Relaxed structures: C2/c ZrMo2O8(001) on P4mm BaTiO3(110)

1 cell of ZrMo2O8(001) on 2 of BaTiO3(110), with [110] along [1-11]; the film is strained by +2.9% and −2.0% in the plane and +0.1% along its normal. The learned potential PET-MAD placed the film on the substrate, for up to three pairs of terminations. DFT then relaxed up to 6 Å on each side of the interface, with the rest of the substrate held and the rest of the film rigid, and the same atoms of each slab alone.

The interface (14 Ba, 12 Mo, 90 O, 14 Ti and 6 Zr atoms), relaxed in r2SCAN+rVV10:
136
Lattice="4.0379 5.6231 0 -4.0379 5.6231 0 0 0 51.84" pbc="T T F"
O -2.065 7.019 6.617
O 1.973 7.019 6.617
Ba -0.002 5.618 7.639
Ba -0.002 11.241 7.639
O -0.074 2.929 7.8
O -0.074 8.552 7.8
Ti -1.979 8.215 7.881
Ti 2.059 8.215 7.881
O -2.082 4.353 9.124
O 1.956 4.353 9.124
O -2.053 7.079 9.288
O 1.985 7.079 9.288
Ba 0.016 2.79 10.637
Ti -1.935 5.542 10.594
Ti 2.103 5.542 10.594
O -0.091 5.612 10.592
O 3.947 5.612 10.592
Ba 0.016 8.413 10.637
O -2.063 4.217 12.02
O 1.974 4.217 12.02
O -2.064 7.029 12.02
O 1.974 7.029 12.02
Ti -1.951 2.812 13.426
O -0.085 2.812 13.426
Ba -4.025 5.623 13.426
Ba 0.013 5.623 13.426
Ti -1.951 8.435 13.426
O -0.085 8.435 13.426
O -2.063 4.217 14.831
O 1.974 4.217 14.831
O -2.064 7.029 14.831
O 1.974 7.029 14.831
Ba 0.013 2.812 16.237
Ti -1.951 5.623 16.237
O -0.085 5.623 16.237
Ti 2.087 5.623 16.237
O 3.953 5.623 16.237
Ba 0.013 8.435 16.237
O -2.063 4.217 17.643
O 1.974 4.217 17.643
O -2.064 7.029 17.643
O 1.974 7.029 17.643
Ti -1.951 2.812 19.049
O -0.085 2.812 19.049
Ba -4.025 5.623 19.049
Ba 0.013 5.623 19.049
Ti -1.951 8.435 19.049
O -0.085 8.435 19.049
O 1.972 7.023 20.419
O -2.071 4.214 20.485
O 1.973 4.24 20.459
O -2.068 7.085 20.468
Ti 2.125 5.635 21.813
Ba 0.007 8.437 21.814
Ba 0.034 2.798 21.865
Ti -1.96 5.549 21.93
O -0.113 5.613 21.885
O 3.943 5.651 21.85
O 1.897 7.052 23.114
O 1.991 4.24 23.292
O -2.107 4.332 23.315
O -2.029 7.03 23.423
Ti -1.83 8.512 24.541
O -0.148 2.767 24.57
Ti 2.053 8.195 24.572
Ba -0.017 5.554 24.716
O -0.028 8.595 24.655
Ba 0.089 0.146 25.277
O 1.892 6.945 25.754
O 1.691 4.019 26.021
O -1.639 7.253 26.619
O -1.88 4.552 27.015
O -0.057 2.341 27.58
Mo 1.324 3.306 27.686
O -0.505 10.205 27.726
O 0.871 7.808 28.04
Zr -0.771 6.422 28.215
O 0.649 4.863 28.287
Mo 0.99 9.549 28.255
O -1.738 8.138 29.106
O -2.153 5.357 29.374
O 0.513 9.302 30.187
O -0.036 6.636 30.31
O 2.739 6.752 30.719
O 1.552 4.295 31.033
Mo -2.669 5.147 31.297
Zr -1.053 8.398 31.301
Mo 1.357 6.036 31.36
O -2.559 6.912 31.5
O -1.237 4.562 31.949
O -0.014 10.16 32.364
O 0.425 7.433 32.52
O 1.82 5.743 33.271
O -1.767 8.645 33.419
O -0.5 2.95 33.889
O -3.248 6.214 34.244
Mo 0.907 7.152 34.429
Mo 0.928 2.342 34.521
Zr 3.278 4.772 34.471
O 0.768 8.895 34.718
O -0.506 6.466 35.028
O 2.27 6.482 35.525
O 1.833 3.763 35.674
O 0.439 2.064 36.433
O -0.013 10.599 36.578
O -1.278 4.997 37.086
O 1.489 8.189 37.381
Mo 1.336 3.494 37.585
Zr 3.022 6.688 37.629
Mo -2.689 4.306 37.678
O 1.467 5.245 37.857
O -1.277 8.52 38.233
O -0.014 2.815 38.681
O -3.613 5.711 38.837
O -2.218 4.021 39.588
O 2.271 6.924 39.736
O -0.534 6.966 40.23
O 0.715 4.556 40.515
Zr -0.767 3.024 40.762
Mo -3.152 5.399 40.765
Mo 0.888 6.296 40.82
O 0.738 1.519 41.064
O -0.534 10.348 41.356
O -1.804 4.818 41.898
O 1.796 7.723 41.988
O 0.45 5.984 42.711
O 0.016 3.281 42.758
O -1.323 8.902 43.659
Zr -0.912 4.981 43.943
Mo 1.411 7.366 43.943
Mo 1.207 2.604 43.999
O -2.424 6.455 44.201
O -2.379 3.485 44.363
O 2.893 6.686 44.379
O 0.186 6.558 45.002
O 0.42 3.662 45.212

The strained slab of C2/c ZrMo2O8(001) alone (12 Mo, 48 O and 6 Zr atoms), relaxed in r2SCAN+rVV10:
66
Lattice="4.0379 5.6231 0 -4.0379 5.6231 0 0 0 32" pbc="T T F"
O -2.235 7.816 6.847
O -2.002 4.914 7.051
O 3.38 4.784 7.707
O 0.572 7.985 7.698
O 0.613 5.006 7.871
Mo 1.029 3.238 8.069
Zr -0.871 6.481 8.111
Mo 0.829 9.726 8.125
O -0.49 2.582 8.405
O -2.234 5.474 9.346
O -1.832 8.166 9.308
O 0.455 9.35 10.073
O 0.02 6.639 10.152
O 2.788 6.726 10.727
O 1.516 4.317 10.986
Mo -2.677 5.153 11.234
Mo 1.354 6.059 11.296
Zr -1.043 8.426 11.294
O -2.505 6.892 11.552
O -1.245 4.496 11.816
O -0.024 10.15 12.315
O 0.415 7.423 12.471
O 1.81 5.733 13.221
O -1.777 8.635 13.369
O -0.509 2.94 13.84
O -3.257 6.204 14.194
Zr 3.268 4.762 14.421
Mo 0.897 7.142 14.38
Mo 0.918 2.332 14.472
O 0.759 8.885 14.669
O -0.515 6.456 14.978
O 2.261 6.472 15.475
O 1.823 3.753 15.624
O 0.43 2.054 16.383
O -0.022 10.589 16.529
O -1.288 4.987 17.037
O 1.48 8.179 17.332
Mo 1.326 3.484 17.535
Mo -2.699 4.297 17.629
Zr 3.012 6.678 17.58
O 1.458 5.236 17.808
O -1.287 8.51 18.184
O -0.024 2.805 18.632
O -3.622 5.701 18.788
O -2.228 4.011 19.538
O 2.261 6.914 19.686
O -0.544 6.956 20.18
O 0.706 4.546 20.465
Zr -0.776 3.014 20.713
Mo -3.162 5.39 20.716
Mo 0.878 6.286 20.77
O 0.728 1.509 21.014
O -0.544 10.338 21.306
O -1.814 4.808 21.849
O 1.786 7.713 21.939
O 0.006 3.271 22.708
O 0.441 5.974 22.661
O -1.333 8.892 23.609
Mo 1.197 2.595 23.949
Zr -0.922 4.971 23.893
Mo 1.401 7.356 23.893
O -2.433 6.445 24.151
O -2.389 3.475 24.313
O 2.883 6.676 24.329
O 0.177 6.548 24.952
O 0.41 3.652 25.163
